Relaxed structures from a DFT study of these cases:
- Mg on Ga's site with added H near the interface of amorphous Al2O3 on amorphous InGaZnO4
- Mg on Ga's site near the interface of amorphous Al2O3 on amorphous InGaZnO4

They can include metastable forms and reference structures, such as a clean host or a free molecule. Learned potentials proposed many of the starting structures, and made any amorphous part.

A periodic cell (Al52Ga19HIn20MgO158Zn20, charge +1, net moment 1 μB), relaxed in r2SCAN:
271
Lattice="11 0 0 0 11 0 0 0 25.6374" pbc="T T T"
O 7.577 9.485 0.219
O 0.286 9.924 0.238
Ga 8.306 3.751 0.3
In 2.582 3.954 0.485
O 5.714 7.189 0.647
Zn 6.948 0.253 0.68
Zn 3.554 0.552 0.68
In 9.417 9.101 1.035
Ga 5.7 5.304 1.055
O 8.983 5.326 1.076
In 3.59 7.523 1.066
O 1.404 7.728 1.127
O 5.853 3.234 1.162
In 10.958 6.153 1.152
O 3.848 5.391 1.315
O 3.078 2.209 1.646
O 9.088 2.665 1.604
Zn 10.991 2.903 1.628
O 3.341 9.837 1.611
O 0.414 0.98 1.738
Zn 1.467 9.649 1.837
O 0.931 4.48 2.173
O 5.826 0.292 2.358
O 9.631 7.55 2.513
O 8.791 10.61 2.458
Ga 5.794 2.127 2.559
O 6.405 5.566 2.846
Zn 8.454 5.813 2.923
Ga 10.363 0.32 3.076
O 4.306 7.722 3.072
Ga 2.832 2.037 3.442
Zn 8.851 2.896 3.497
O 0.391 9.742 3.488
In 4.265 9.907 3.501
O 1.041 6.74 3.686
O 7.156 2.116 3.811
O 4.589 2.706 3.868
Zn 4.978 4.716 3.934
Ga 10.713 7.994 3.948
Ga 1.333 4.901 3.952
In 7.37 10.937 4.115
O 2.897 0.391 4.216
Zn 2.866 7.142 4.23
In 6.044 7.338 4.248
O 9.361 4.566 4.252
O 1.64 3.04 4.379
O 10.116 1.486 4.482
O 3.202 5.221 4.537
O 6.017 9.403 4.484
O 7.931 6.923 4.985
Zn 1.572 10.168 5.035
O 2.951 8.842 5.108
Ga 5.717 2.454 5.465
O 6.162 4.264 5.507
O 8.752 10.098 5.486
Zn 0.098 3.018 5.642
O 10.633 8.161 5.745
O 6.579 0.924 5.917
O 0.842 4.962 5.884
In 8.266 5.019 5.941
O 5.078 6.844 6.093
In 2.78 4.089 6.345
In 9.791 0.576 6.468
O 4.126 2.371 6.539
In 8.646 8.264 6.567
Zn 0.259 6.587 6.701
O 0.86 10.776 6.753
In 3.923 8.323 6.885
Zn 2.715 0.985 6.973
O 9.705 2.676 7.009
O 1.47 2.597 7.184
O 4.158 10.425 7.226
Zn 5.637 5.406 7.332
O 9.384 6.338 7.384
O 1.739 7.746 7.581
In 6.366 10.846 7.631
O 7.414 4.448 7.769
O 7.042 8.845 7.822
O 3.974 4.544 8.01
Ga 0.856 9.359 7.974
O 8.429 0.439 8.102
In 8.065 2.568 8.467
Ga 4.384 2.746 8.492
O 6.053 1.911 8.597
O 10.146 9.09 8.647
In 0.188 3.125 8.773
O 3.304 1.22 9.015
Zn 8.473 5.556 9.008
O 4.163 8.356 9.026
Ga 3.867 10.289 9.091
O 5.941 6.139 9.221
Zn 2.316 7.384 9.41
O 1.986 9.874 9.427
O 10.872 1.175 9.479
O 9.377 3.829 9.661
In 6.293 8.173 9.67
O 5.628 10.445 9.792
In 9.342 10.901 9.934
Zn 1.614 0.735 9.972
O 1.599 3.849 10.125
Ga 10.011 7.9 10.131
O 8.332 7.089 10.227
Ga 4.755 5.264 10.313
O 0.519 6.916 10.332
O 4.53 3.397 10.351
Zn 6.041 1.338 10.505
O 8.013 1.455 10.548
O 3.187 6.273 10.666
H 2.644 9.705 11.127
Ga 2.909 2.996 11.23
O 9.783 9.383 11.292
In 1.372 5.412 11.59
O 2.236 1.348 11.672
In 9.049 2.831 11.674
O 3.252 9.42 11.836
Mg 4.228 7.476 11.874
O 5.896 8.56 11.908
O 5.513 5.885 11.957
Zn 7.529 6.268 11.955
O 5.184 1.236 12.211
Zn 5.14 10.338 12.267
O 10.901 3.366 12.366
O 8.203 4.561 12.425
O 2.863 4.21 12.588
O 10.211 1.138 12.739
Ga 1.059 1.185 13.062
Ga 9.771 8.887 13.071
O 8.275 7.738 13.19
Zn 4.432 4.935 13.384
O 0.508 8.172 13.376
Ga 2.255 8.992 13.425
O 0.439 5.488 13.493
O 3.251 7.361 13.48
Ga 5.928 2.012 13.672
O 7.795 2.136 13.659
Ga 6.654 8.427 13.721
O 1.523 10.655 13.944
O 5.909 3.817 13.995
O 6.251 10.19 14.046
Al 0.078 3.882 14.147
Al 7.768 4.037 14.053
O 1.066 2.426 14.358
O 9.528 9.953 14.53
Al 0.59 6.842 14.572
In 9.312 1.088 14.796
O 9.422 3.666 14.865
O 7.498 5.551 15.03
O 5.764 7.588 15.203
O 3.123 9.187 15.152
O 4.155 5.669 15.319
Al 3.634 7.455 15.291
O 5.342 1.444 15.369
O 1.947 6.684 15.639
O 10.185 7.184 15.556
Al 1.967 10.391 15.712
Al 6.187 10.911 15.657
O 3.099 3.372 15.85
Al 5.856 5.683 15.813
O 0.675 4.236 15.988
Al 9.856 8.95 15.977
Al 1.449 2.484 16.108
Al 2.481 5.013 16.068
Al 8.623 6.478 16.087
O 7.836 0.296 16.201
O 2.284 0.964 16.327
O 8.223 8.265 16.349
Al 4.623 2.741 16.428
O 0.457 9.635 16.394
O 10.562 1.84 16.489
Al 9.805 3.519 16.695
O 5.765 4.096 16.774
O 5.531 9.729 16.781
Al 6.548 8.227 16.916
O 8.082 2.765 17.248
O 8.944 5.103 17.189
O 6.715 6.394 17.332
O 3.949 7.612 17.275
Al 7.297 4.284 17.629
O 2.724 10.116 17.698
Al 7.906 1.105 17.78
O 2.505 5.191 17.837
Al 4.191 9.262 17.833
O 4.313 1.912 17.939
O 1.556 2.572 18.057
Al 0.974 9.552 18.117
Al 2.648 1.023 18.165
Al 2.744 6.842 18.35
O 10.332 3.489 18.5
O 6.491 0.499 18.642
Al 10.898 1.764 18.645
O 1.382 7.907 18.56
O 10.22 9.077 18.639
Al 1.173 4.283 18.676
O 6.761 8.488 18.7
O 0.892 0.199 18.833
O 9.334 0.786 18.759
O 0.131 5.718 18.916
Al 7.22 6.778 19.14
Al 9.468 5.023 19.227
O 7.481 4.717 19.329
O 8.955 6.809 19.32
Al 10.707 7.415 19.297
Al 5.128 1.484 19.481
O 4.559 9.313 19.621
Al 9.482 10.288 19.686
Al 6.386 9.944 19.793
O 3.347 0.858 19.896
O 3.472 6.712 19.954
O 5.96 6.37 20.327
O 0.462 1.915 20.446
O 1.906 4.225 20.359
O 6 2.779 20.454
O 7.991 10.163 20.523
Al 0.981 0.197 20.729
Al 4.857 7.742 20.74
Al 6.164 4.605 20.782
O 2.056 9.741 20.844
O 5.576 0.325 20.882
O 9.779 4.69 20.956
O 0.109 7.457 21.025
Al 3.758 10.431 20.956
Al 2.967 5.461 21.081
O 10.443 10.392 21.11
Al 1.315 2.983 21.491
O 6.213 8.75 21.457
O 4.401 4.561 21.639
Al 6.608 1.637 21.819
Al 0.071 5.765 21.831
Al 1.664 8.165 21.781
O 3.625 8.258 21.997
Al 7.594 9.599 22.148
O 1.845 6.277 22.17
O 8.271 2.329 22.251
O 7.195 4.849 22.295
Al 8.87 4.177 22.394
O 1.015 0.475 22.541
O 2.713 2.447 22.503
O 0.465 3.977 22.643
O 3.875 10.919 22.765
Al 4.16 3.359 22.917
Al 10.615 10.246 22.887
O 6.996 0.093 23.014
O 9.069 9.073 23.001
O 5.62 2.378 23.129
O 9.801 5.924 23.109
Al 2.486 0.85 23.313
O 0.777 8.863 23.279
O 5.034 6.444 23.588
Al 4.158 7.918 23.626
Al 6.587 5.761 23.698
Al 5.357 10.832 23.748
Al 9.293 7.455 23.764
Al 8.71 1.714 23.872
O 10.009 0.533 24.196
O 9.322 3.533 24.201
O 7.59 7.163 24.188
O 5.374 9.125 24.246
Al 0.105 3.948 24.331
O 4.074 3.479 24.683
O 2.845 8.062 24.762
O 2.157 0.54 24.974
Al 5.724 2.643 25.017
Al 1.059 8.404 25.012
O 6.704 4.609 25.085
O 5.204 0.811 25.239
O 7.51 1.952 25.182
O 1.009 5.162 25.21
O 10.28 7.67 25.229
Al 6.571 8.223 25.194
O 0.597 2.59 25.343
Al 0.452 0.757 25.503

A periodic cell (Al52Ga19HIn20MgO158Zn20), relaxed in r2SCAN:
271
Lattice="11 0 0 0 11 0 0 0 25.6374" pbc="T T T"
Ga 8.271 3.72 0.286
O 7.579 9.466 0.253
O 0.268 9.902 0.253
In 2.552 3.915 0.49
Zn 6.865 0.225 0.612
Zn 3.555 0.498 0.644
O 5.696 7.183 0.68
Ga 5.672 5.272 1.05
O 8.955 5.309 1.024
In 10.936 6.12 1.096
In 3.547 7.488 1.105
O 1.376 7.699 1.122
In 9.413 9.074 1.103
O 5.856 3.175 1.18
O 3.824 5.357 1.322
O 3.069 2.164 1.602
O 9.014 2.632 1.591
O 3.345 9.766 1.551
O 0.362 0.932 1.743
Zn 10.925 2.851 1.666
Zn 1.476 9.624 1.85
O 5.721 0.242 2.236
O 0.865 4.455 2.173
O 9.734 7.473 2.507
Ga 5.799 2.036 2.573
O 8.831 10.419 2.702
O 6.385 5.51 2.827
Zn 8.475 5.764 2.88
O 4.299 7.729 3.119
Ga 10.414 0.24 3.16
Ga 2.855 1.96 3.394
In 4.365 9.897 3.41
Zn 8.792 2.793 3.497
O 0.503 9.693 3.558
O 1.216 6.723 3.76
O 7.107 1.942 3.899
O 4.595 2.623 3.885
Zn 4.957 4.651 3.942
Ga 1.325 4.853 3.941
Ga 10.838 7.919 3.942
O 2.946 0.292 4.104
In 6.109 7.313 4.113
O 9.224 4.507 4.203
O 1.667 2.95 4.324
O 10.034 1.496 4.402
Zn 2.995 7.114 4.537
In 7.574 10.915 4.493
O 3.193 5.147 4.573
O 6.047 9.414 4.618
O 7.976 6.955 4.887
Zn 1.728 10.13 5.109
O 3.161 8.851 5.323
Ga 5.738 2.36 5.503
O 6.134 4.186 5.48
Zn 0.03 2.685 5.596
O 10.653 7.995 5.728
O 0.686 4.715 5.8
In 8.153 5.023 5.868
O 8.934 10.179 5.881
O 5.195 6.781 5.979
O 6.59 0.888 6.179
In 2.679 3.881 6.232
O 4.156 2.345 6.611
In 8.685 8.223 6.567
Zn 0.129 6.331 6.655
In 4.737 8.664 6.705
O 1.032 10.508 6.877
O 1.434 2.364 7.079
O 9.731 2.351 7.164
In 10.003 0.208 7.346
Zn 2.745 0.85 7.319
Zn 5.611 5.373 7.299
O 9.232 6.274 7.332
O 6.84 8.808 7.644
O 7.365 4.356 7.715
O 1.582 7.191 7.657
O 4.146 10.48 7.704
O 3.814 4.679 7.884
Ga 1.016 8.909 7.896
In 6.31 10.941 8.034
O 10.192 8.931 8.432
In 8.068 2.542 8.507
Ga 4.375 2.854 8.46
O 8.332 0.304 8.685
O 6.013 1.953 8.739
In 0.245 3.014 8.717
Zn 2.981 6.425 8.705
O 4.293 7.994 8.755
Zn 8.375 5.53 8.976
O 3.115 1.666 9.223
O 6.032 5.978 9.309
O 10.872 0.982 9.366
O 1.917 9.605 9.395
O 9.467 3.917 9.548
Ga 3.781 9.623 9.543
In 6.375 8.057 9.621
O 1.613 4 9.901
Zn 1.627 0.401 9.971
O 5.618 10.113 9.956
Ga 9.876 8.087 10.054
O 8.307 7.126 10.185
O 4.639 3.476 10.304
H 1.104 7.668 10.53
Ga 4.85 5.277 10.555
O 3.218 6.281 10.631
O 0.354 7.053 10.593
In 9.297 0.344 10.651
Zn 5.965 1.952 10.712
O 7.922 1.953 10.721
Ga 2.837 2.891 10.878
O 9.675 9.43 11.33
O 1.995 1.388 11.537
In 9.222 3.271 11.622
In 1.417 5.325 11.629
O 3.493 9.443 11.603
Mg 4.238 7.509 11.945
O 6.057 8.413 12.004
Zn 7.455 6.455 12.061
Zn 5.3 10.297 12.066
O 5.461 5.897 12.16
O 5.25 1.208 12.271
O 10.99 3.853 12.288
O 2.953 4.031 12.357
O 10.08 1.12 12.528
O 8.061 4.707 12.453
Ga 0.91 1.284 12.96
Ga 9.834 8.913 13.126
Ga 2.403 9.204 13.193
O 8.362 7.754 13.332
O 0.594 8.333 13.324
Zn 4.32 4.771 13.443
O 3.15 7.475 13.482
Ga 5.976 1.968 13.743
O 0.911 5.608 13.703
O 7.83 2.226 13.835
Ga 6.718 8.49 13.807
O 1.565 10.784 13.811
O 5.869 3.776 14.02
Al 0.103 4.086 14.099
Al 7.716 4.098 14.079
O 6.371 10.262 14.064
O 0.864 2.48 14.304
Al 0.794 7.08 14.579
O 9.556 9.998 14.582
In 9.313 1.093 14.786
O 9.444 3.978 14.823
O 7.415 5.609 15.054
O 3.204 9.347 15.061
O 5.74 7.656 15.234
O 4.103 5.748 15.255
Al 3.642 7.592 15.273
O 5.331 1.45 15.424
O 10.277 7.283 15.488
Al 1.974 10.485 15.566
Al 6.223 10.941 15.686
O 3.061 3.439 15.762
Al 5.784 5.776 15.836
O 1.999 6.88 15.819
Al 8.724 6.503 15.912
Al 1.391 2.551 16.048
O 0.675 4.297 16.032
Al 2.447 5.108 16.037
Al 9.875 9 16.058
O 7.861 0.338 16.243
O 2.228 1.032 16.273
O 8.234 8.229 16.328
O 0.526 9.691 16.32
O 10.496 1.932 16.437
Al 4.589 2.808 16.386
Al 9.791 3.637 16.647
O 5.705 4.168 16.76
O 5.578 9.767 16.806
Al 6.562 8.236 16.94
O 8.051 2.892 17.206
O 8.937 5.23 17.166
O 3.978 7.702 17.272
O 6.601 6.42 17.401
Al 7.259 4.43 17.585
O 2.762 10.22 17.699
Al 7.895 1.231 17.766
O 2.527 5.233 17.819
Al 4.21 9.342 17.824
O 4.272 1.999 17.911
O 1.524 2.617 18.024
Al 1.019 9.629 18.039
Al 2.632 1.093 18.116
Al 2.728 6.912 18.282
O 10.313 3.562 18.468
O 10.183 9.139 18.48
O 6.479 0.598 18.627
Al 10.88 1.837 18.635
Al 1.161 4.345 18.619
O 1.38 7.999 18.551
O 9.317 0.874 18.749
O 6.787 8.545 18.714
O 0.864 0.242 18.8
O 0.127 5.793 18.864
Al 9.46 5.097 19.194
Al 7.215 6.826 19.155
O 7.477 4.791 19.314
O 8.954 6.882 19.345
Al 10.704 7.485 19.253
Al 5.109 1.571 19.445
O 4.563 9.381 19.616
Al 9.477 10.336 19.612
Al 6.385 10.017 19.77
O 3.327 0.942 19.87
O 3.454 6.769 19.909
O 1.876 4.265 20.323
O 0.444 1.944 20.426
O 5.988 2.848 20.432
O 5.955 6.43 20.357
O 7.997 10.222 20.49
Al 0.975 0.222 20.69
Al 4.836 7.799 20.724
Al 6.158 4.662 20.774
O 2.082 9.787 20.834
O 5.561 0.399 20.856
O 9.779 4.735 20.919
Al 3.759 10.526 20.91
Al 2.948 5.506 21.028
O 0.116 7.514 20.984
O 10.45 10.374 21.045
O 6.191 8.823 21.449
Al 1.296 3.022 21.461
O 4.372 4.606 21.622
Al 6.59 1.697 21.794
Al 0.05 5.815 21.794
Al 1.674 8.195 21.759
O 3.611 8.225 22.009
O 1.817 6.288 22.137
Al 7.597 9.64 22.11
O 8.266 2.351 22.22
O 7.198 4.87 22.29
Al 8.887 4.205 22.37
O 0.991 0.494 22.505
O 2.687 2.477 22.491
O 0.41 3.971 22.626
O 3.858 10.941 22.728
Al 10.61 10.251 22.843
Al 4.135 3.402 22.906
O 6.986 0.119 22.988
O 9.056 9.084 22.966
O 5.607 2.437 23.102
O 9.78 5.958 23.071
Al 2.46 0.865 23.29
O 0.774 8.88 23.266
O 5.026 6.428 23.634
Al 4.139 7.894 23.64
Al 6.583 5.754 23.706
Al 5.342 10.812 23.695
Al 8.69 1.709 23.839
Al 9.268 7.475 23.755
O 9.993 0.524 24.166
O 9.3 3.534 24.188
O 7.576 7.161 24.204
O 5.363 9.118 24.246
Al 0.089 3.905 24.323
O 4.048 3.479 24.679
O 2.822 8.032 24.768
O 2.128 0.524 24.947
Al 5.699 2.639 25.001
Al 1.041 8.402 25.006
O 7.483 1.934 25.142
O 6.664 4.585 25.087
O 5.171 0.808 25.165
O 1.004 5.123 25.185
O 10.261 7.673 25.214
Al 6.551 8.213 25.214
O 0.557 2.562 25.363
Al 0.427 0.729 25.508

A periodic cell (Al52Ga19HIn20MgO158Zn20), relaxed in r2SCAN:
271
Lattice="11 0 0 0 11 0 0 0 25.6374" pbc="T T T"
Ga 8.27 3.721 0.288
O 7.578 9.469 0.254
O 0.265 9.901 0.256
In 2.551 3.914 0.497
Zn 6.859 0.226 0.611
Zn 3.552 0.496 0.644
O 5.691 7.187 0.68
O 8.954 5.31 1.027
Ga 5.67 5.276 1.051
In 10.935 6.118 1.097
In 3.543 7.49 1.11
O 1.373 7.698 1.124
In 9.41 9.073 1.107
O 5.852 3.176 1.181
O 3.822 5.359 1.326
O 3.064 2.159 1.607
O 9.014 2.632 1.592
O 3.339 9.766 1.554
O 0.36 0.929 1.747
Zn 10.925 2.849 1.669
Zn 1.471 9.622 1.857
O 5.707 0.242 2.228
O 0.865 4.454 2.177
O 9.734 7.471 2.508
Ga 5.792 2.035 2.572
O 8.831 10.415 2.71
O 6.382 5.514 2.826
Zn 8.473 5.765 2.883
O 4.296 7.733 3.124
Ga 10.415 0.236 3.165
Ga 2.85 1.952 3.401
In 4.361 9.901 3.414
Zn 8.789 2.792 3.498
O 0.502 9.689 3.567
O 1.215 6.719 3.764
O 7.103 1.937 3.893
O 4.591 2.619 3.888
Zn 4.954 4.65 3.938
Ga 1.323 4.85 3.948
Ga 10.835 7.913 3.946
O 2.935 0.285 4.116
In 6.108 7.317 4.114
O 9.227 4.505 4.203
O 1.663 2.948 4.328
O 10.028 1.491 4.407
Zn 2.995 7.111 4.541
In 7.583 10.916 4.503
O 3.192 5.143 4.577
O 6.047 9.421 4.618
O 7.975 6.954 4.883
Zn 1.719 10.116 5.13
O 3.155 8.841 5.339
Ga 5.743 2.364 5.503
O 6.135 4.189 5.472
Zn 0.035 2.677 5.597
O 10.645 7.983 5.731
O 0.69 4.714 5.814
In 8.153 5.022 5.866
O 8.935 10.174 5.899
O 5.195 6.783 5.979
O 6.613 0.904 6.184
In 2.684 3.879 6.242
O 4.165 2.346 6.614
In 8.683 8.216 6.572
Zn 0.127 6.331 6.666
In 4.738 8.663 6.713
O 1.019 10.487 6.898
O 1.442 2.351 7.082
O 9.74 2.351 7.167
Zn 2.755 0.843 7.332
Zn 5.607 5.372 7.293
O 9.222 6.272 7.335
In 10.011 0.208 7.357
O 6.841 8.808 7.642
O 7.361 4.347 7.707
O 1.549 7.179 7.716
O 4.171 10.488 7.698
O 3.819 4.679 7.892
Ga 1.022 8.908 7.965
In 6.325 10.943 8.031
In 8.076 2.544 8.507
Ga 4.389 2.859 8.462
O 10.206 8.9 8.498
O 8.342 0.305 8.694
O 6.024 1.952 8.744
In 0.247 3.019 8.711
Zn 2.97 6.439 8.742
O 4.297 8.001 8.77
Zn 8.348 5.541 8.977
O 3.132 1.676 9.23
O 6.048 5.978 9.3
O 10.867 0.997 9.383
O 1.958 9.67 9.386
O 9.473 3.938 9.54
In 6.383 8.062 9.622
Ga 3.801 9.64 9.552
O 1.621 3.995 9.897
Zn 1.627 0.432 9.98
O 5.637 10.119 9.96
Ga 9.885 8.074 10.119
O 8.29 7.134 10.196
O 4.658 3.476 10.314
Ga 4.878 5.276 10.554
O 3.243 6.251 10.643
In 9.297 0.347 10.668
Zn 5.979 1.953 10.715
O 7.938 1.97 10.725
Ga 2.856 2.888 10.882
O 0.245 7.063 10.926
O 9.623 9.436 11.376
O 2.013 1.392 11.554
In 9.233 3.303 11.608
In 1.427 5.301 11.616
O 3.518 9.457 11.61
H 0.449 7.588 11.745
Mg 4.231 7.504 11.939
O 6.056 8.41 12.015
Zn 7.465 6.469 12.066
Zn 5.324 10.3 12.069
O 5.473 5.899 12.165
O 5.265 1.209 12.273
O 0.02 3.793 12.295
O 2.953 4.017 12.372
O 8.08 4.723 12.466
O 10.079 1.092 12.556
Ga 0.905 1.296 12.959
Ga 9.784 8.955 13.184
Ga 2.436 9.232 13.184
O 0.56 8.323 13.272
Zn 4.33 4.768 13.436
O 8.351 7.755 13.377
O 3.126 7.486 13.476
Ga 5.984 1.97 13.748
O 0.877 5.616 13.688
O 7.834 2.231 13.847
Ga 6.699 8.487 13.819
O 1.562 10.779 13.804
O 5.875 3.779 14.021
Al 0.107 4.079 14.103
Al 7.722 4.1 14.085
O 6.38 10.264 14.071
O 0.854 2.465 14.327
Al 0.786 7.087 14.572
O 9.57 10.007 14.659
In 9.321 1.105 14.802
O 9.45 3.977 14.831
O 7.415 5.609 15.063
O 3.225 9.361 15.053
O 4.099 5.753 15.249
O 5.73 7.655 15.243
Al 3.638 7.597 15.271
O 5.328 1.451 15.425
O 10.288 7.302 15.506
Al 1.989 10.495 15.554
Al 6.226 10.946 15.692
O 3.063 3.445 15.766
Al 5.78 5.777 15.836
O 1.996 6.885 15.807
Al 8.73 6.514 15.901
O 0.681 4.303 16.031
Al 2.449 5.114 16.038
Al 1.397 2.556 16.06
Al 9.889 9.004 16.151
O 7.856 0.358 16.252
O 2.237 1.036 16.276
O 8.232 8.223 16.344
O 0.568 9.682 16.316
Al 4.591 2.811 16.387
O 10.501 1.939 16.467
Al 9.792 3.648 16.655
O 5.704 4.171 16.759
O 5.586 9.767 16.809
Al 6.562 8.233 16.946
O 8.052 2.907 17.217
O 8.939 5.244 17.167
O 3.967 7.71 17.275
O 6.588 6.418 17.41
Al 7.257 4.448 17.584
O 2.785 10.234 17.714
Al 7.89 1.246 17.773
O 2.525 5.242 17.82
Al 4.223 9.344 17.833
O 4.278 2.009 17.915
O 1.532 2.623 18.027
Al 1.052 9.64 18.029
Al 2.644 1.103 18.12
Al 2.727 6.918 18.291
O 10.165 9.145 18.408
O 10.319 3.573 18.473
O 6.477 0.603 18.633
Al 10.879 1.841 18.62
Al 1.16 4.351 18.621
O 1.379 8.011 18.558
O 9.314 0.88 18.749
O 6.78 8.545 18.72
O 0.861 0.241 18.794
O 0.129 5.802 18.858
Al 9.46 5.107 19.191
Al 7.213 6.828 19.162
Al 10.704 7.49 19.243
O 7.479 4.804 19.316
O 8.955 6.896 19.345
Al 5.112 1.579 19.451
O 4.566 9.385 19.625
Al 9.478 10.334 19.591
Al 6.386 10.021 19.775
O 3.329 0.953 19.874
O 3.452 6.774 19.915
O 1.871 4.27 20.326
O 0.442 1.944 20.418
O 5.993 2.855 20.434
O 5.954 6.434 20.366
O 8.003 10.217 20.484
Al 0.974 0.224 20.682
Al 4.837 7.803 20.733
Al 6.159 4.667 20.78
O 2.086 9.791 20.831
O 5.563 0.405 20.861
O 9.778 4.746 20.916
Al 3.76 10.534 20.911
Al 2.946 5.508 21.033
O 0.117 7.523 20.975
O 10.457 10.356 21.023
Al 1.288 3.023 21.459
O 6.192 8.83 21.455
O 4.369 4.607 21.625
Al 6.593 1.704 21.798
Al 0.046 5.824 21.79
Al 1.675 8.2 21.758
O 3.609 8.226 22.015
O 1.81 6.292 22.138
Al 7.601 9.645 22.108
O 8.269 2.355 22.221
O 7.201 4.873 22.293
Al 8.893 4.21 22.372
O 0.984 0.494 22.496
O 2.679 2.479 22.493
O 0.397 3.967 22.625
O 3.854 10.946 22.728
Al 10.609 10.249 22.832
Al 4.129 3.402 22.909
O 6.988 0.123 22.988
O 9.059 9.086 22.962
O 5.605 2.441 23.103
O 9.778 5.965 23.068
Al 2.452 0.865 23.288
O 0.774 8.883 23.264
O 5.026 6.431 23.634
Al 4.137 7.896 23.645
Al 6.583 5.756 23.708
Al 5.341 10.815 23.692
Al 8.69 1.711 23.841
Al 9.266 7.479 23.756
O 9.992 0.524 24.162
O 9.299 3.537 24.192
O 7.575 7.166 24.206
O 5.36 9.122 24.248
Al 0.089 3.901 24.325
O 4.044 3.48 24.682
O 2.819 8.034 24.771
O 2.124 0.521 24.944
Al 5.696 2.641 25.002
Al 1.039 8.403 25.007
O 7.481 1.936 25.143
O 6.663 4.588 25.089
O 5.168 0.81 25.163
O 1.004 5.119 25.187
O 10.26 7.673 25.215
Al 6.549 8.217 25.215
O 0.554 2.558 25.366
Al 0.424 0.726 25.51
